Relaxed structures: R-3m Ba2PCl(10-14) on P42/mnm SnO2(110)

2 cells of Ba2PCl(10-14) on 4 of SnO2(110), with [1-210] along [1-12]; the film is strained by +3.0% and −1.9% in the plane and +0.0% along its normal. The learned potential PET-MAD placed the film on the substrate, for up to three pairs of terminations. DFT then relaxed up to 6 Å on each side of the interface, with the rest of the substrate held and the rest of the film rigid, and the same atoms of each slab alone.

The interface (28 Ba, 14 Cl, 96 O, 14 P and 48 Sn atoms), relaxed in r2SCAN+rVV10:
200
Lattice="6.4097 6.7203 0 -6.4097 6.7203 0 0 0 56" pbc="T T F"
O -0.001 0 7.521
O -3.206 6.721 7.521
O -0.001 6.721 7.521
O 3.204 6.721 7.521
O -1.602 2.111 8.694
O 1.602 2.111 8.694
O -1.603 4.6 8.691
O 1.602 4.6 8.691
Sn -4.808 6.716 8.686
Sn -1.603 6.716 8.686
Sn 1.602 6.716 8.686
Sn 4.807 6.716 8.686
O -1.602 8.831 8.694
O 1.602 8.831 8.694
O -1.603 11.32 8.691
O 1.602 11.32 8.691
Sn -0.001 3.356 8.956
Sn -3.206 10.076 8.956
Sn -0.001 10.076 8.956
Sn 3.204 10.076 8.956
O -3.203 6.716 10.133
O 0.001 6.716 10.133
O 3.206 6.716 10.133
O 0.001 13.437 10.133
O -0.001 3.359 10.949
O 3.204 3.359 10.949
O 0 10.08 10.949
O 3.204 10.08 10.949
O -4.807 5.403 12.228
O -1.602 5.403 12.228
O 1.602 5.403 12.228
O 4.807 5.403 12.228
Sn -3.205 6.718 12.18
Sn 0 6.718 12.18
Sn 3.205 6.718 12.18
O -4.807 8.033 12.227
O -1.602 8.033 12.227
O 1.602 8.033 12.227
O 4.807 8.033 12.227
Sn 0 13.438 12.18
Sn -1.603 3.358 12.269
Sn 1.602 3.358 12.269
Sn -1.603 10.078 12.269
Sn 1.602 10.078 12.269
O -3.205 3.36 13.526
O 0 3.36 13.526
O 3.205 3.36 13.526
O 0 10.08 13.526
O 0 0 14.274
O -3.205 6.72 14.274
O 0 6.72 14.274
O 3.205 6.72 14.274
O -1.602 2.054 15.58
O 1.602 2.054 15.58
Sn -3.205 3.36 15.58
Sn 0 3.36 15.58
Sn 3.205 3.36 15.58
O -1.602 4.666 15.58
O 1.602 4.666 15.58
Sn -4.807 6.72 15.58
Sn -1.602 6.72 15.58
Sn 1.602 6.72 15.58
Sn 4.807 6.72 15.58
O -1.602 8.774 15.58
O 1.602 8.774 15.58
Sn 0 10.08 15.58
O -1.602 11.386 15.58
O 1.602 11.386 15.58
O 0 0 16.886
O -3.205 6.72 16.886
O 0 6.72 16.886
O 3.205 6.72 16.886
O -3.205 3.36 17.634
O 0 3.36 17.634
O 3.205 3.36 17.634
O 0 10.08 17.634
Sn 0 0 18.94
Sn -1.602 3.36 18.94
Sn 1.602 3.36 18.94
O -4.807 5.414 18.94
O -1.602 5.414 18.94
O 1.602 5.414 18.94
O 4.807 5.414 18.94
Sn -3.205 6.72 18.94
Sn 0 6.72 18.94
Sn 3.205 6.72 18.94
O -4.807 8.026 18.94
O -1.602 8.026 18.94
O 1.602 8.026 18.94
O 4.807 8.026 18.94
Sn -1.602 10.08 18.94
Sn 1.602 10.08 18.94
O -3.205 3.36 20.246
O 0 3.36 20.246
O 3.205 3.36 20.246
O 0 10.08 20.246
O 0 0 20.994
O -3.205 6.72 20.994
O 0 6.72 20.994
O 3.205 6.72 20.994
Sn -4.827 6.712 22.241
O -1.597 2.062 22.3
O 1.594 2.05 22.302
Sn 0.002 3.368 22.298
Sn 3.201 3.363 22.282
O -1.602 4.672 22.294
O 1.602 4.666 22.284
Sn -1.571 6.72 22.297
Sn 1.592 6.715 22.337
Sn 4.811 6.723 22.334
O -1.606 8.768 22.313
O 1.607 8.765 22.308
Sn 0.005 10.073 22.295
Sn 3.201 10.082 22.286
O -1.596 11.38 22.307
O 1.595 11.38 22.264
O -3.234 6.686 23.53
O -6.343 6.679 23.638
O 3.194 6.688 23.599
O -0.015 6.713 23.698
O -3.243 3.526 24.329
O -3.24 10.002 24.324
O 0.031 10.029 24.346
O 0.022 3.481 24.36
O 4.829 8.094 25.187
O 4.824 5.327 25.542
Sn -3.272 6.704 25.48
Sn -1.628 3.34 25.619
Sn -1.619 10 25.603
Sn 1.623 3.477 25.658
O 1.766 5.467 25.727
Sn 3.319 6.758 25.659
Sn 6.314 6.755 25.735
O -1.768 7.993 25.673
Sn 1.604 10.146 25.677
O 1.772 8.1 25.809
O -1.796 5.393 25.934
O -4.855 5.48 25.893
Sn 0.012 6.736 25.892
O -4.812 8.039 25.937
O 3.182 3.335 27.034
O 0.008 3.407 26.997
O -0.035 9.971 26.987
O 3.227 10.047 27.027
P 4.904 7.163 28.04
Ba 1.754 8.404 28.528
Ba 1.328 1.748 28.567
Ba -1.562 4.672 28.717
Ba -1.659 10.918 28.853
Cl -2.126 7.755 29.38
Cl 1.499 11.568 29.537
P 1.857 5.739 30.175
Ba 4.711 7.091 31.497
P -1.526 3.497 31.958
P 1.684 6.879 32.109
Ba -1.463 6.725 32.205
Cl -1.507 10.418 32.214
Ba 1.58 3.649 32.318
Cl -4.834 7.165 32.284
Ba 1.758 10.241 32.284
Ba -1.628 3.744 35.302
Ba 1.577 7.104 35.302
Cl 1.656 3.554 35.396
P -1.549 6.918 35.394
Cl 4.861 6.914 35.396
P 1.656 10.278 35.394
Ba -4.678 6.735 35.484
Ba -1.473 10.095 35.484
Ba -1.668 7.146 38.566
Ba 1.537 10.507 38.566
Ba 1.691 3.417 38.747
Cl -1.589 3.596 38.66
Ba 4.896 6.777 38.747
P -4.794 6.96 38.658
Cl 1.616 6.957 38.66
P -1.59 10.32 38.658
Ba -4.914 7.189 41.829
Ba -1.709 10.549 41.829
P 1.575 3.643 41.921
Cl -1.63 6.999 41.923
P 4.779 7.003 41.921
Cl 1.575 10.359 41.923
Ba -1.554 3.46 42.011
Ba 1.651 6.82 42.011
Ba 1.468 3.817 45.094
Ba 4.673 7.177 45.094
P -1.663 3.642 45.193
Cl -4.87 6.997 45.229
P 1.542 7.003 45.193
Cl -1.666 10.357 45.229
Ba -1.59 6.828 45.264
Ba 1.615 10.188 45.264
Ba -1.76 3.828 48.312
Ba 1.444 7.188 48.312
Cl 1.562 3.6 48.385
P -1.718 7.03 48.365
Cl 4.766 6.96 48.385
P 1.487 10.39 48.365
Ba -4.772 6.737 48.476
Ba -1.567 10.097 48.476

The strained slab of R-3m Ba2PCl(10-14) alone (28 Ba, 14 Cl and 14 P atoms), relaxed in r2SCAN+rVV10:
56
Lattice="6.4097 6.7203 0 -6.4097 6.7203 0 0 0 33.6" pbc="T T F"
Ba -4.951 7.146 6.998
Ba -1.746 10.507 6.998
Ba -1.553 3.361 7.14
P 1.607 3.507 7.108
Ba 1.652 6.721 7.139
Cl -1.68 6.941 7.08
P 4.812 6.867 7.108
Cl 1.525 10.302 7.079
Ba 1.465 3.713 10.216
Cl -4.864 6.912 10.237
Ba 4.67 7.073 10.216
Cl -1.659 10.274 10.237
P -1.671 3.552 10.278
P 1.533 6.912 10.277
Ba -1.595 6.743 10.36
Ba 1.61 10.103 10.36
Ba -1.785 3.731 13.449
Ba 1.42 7.091 13.449
Cl 1.499 3.541 13.543
P -1.706 6.905 13.541
Cl 4.704 6.901 13.543
P 1.499 10.265 13.541
Ba -4.835 6.722 13.63
Ba -1.63 10.082 13.63
Ba -1.826 7.134 16.712
Ba 1.379 10.494 16.712
Cl -1.746 3.584 16.806
P -4.952 6.947 16.805
Cl 1.458 6.944 16.806
P -1.747 10.308 16.805
Ba 1.534 3.404 16.894
Ba 4.739 6.765 16.894
Ba -5.071 7.176 19.976
Ba -1.866 10.537 19.976
P 1.417 3.63 20.068
Cl -1.787 6.986 20.07
P 4.622 6.99 20.068
Cl 1.418 10.347 20.07
Ba -1.712 3.447 20.157
Ba 1.493 6.807 20.157
Ba 1.31 3.804 23.241
Ba 4.515 7.165 23.241
P -1.821 3.63 23.34
P 1.384 6.99 23.34
Ba -1.748 6.815 23.41
Cl -5.028 6.984 23.375
Ba 1.457 10.175 23.41
Cl -1.823 10.344 23.375
Cl 1.404 3.587 26.531
Ba -1.918 3.815 26.459
Cl 4.609 6.947 26.531
P -1.875 7.017 26.512
Ba 1.287 7.175 26.459
P 1.33 10.377 26.512
Ba -4.929 6.724 26.623
Ba -1.725 10.085 26.623
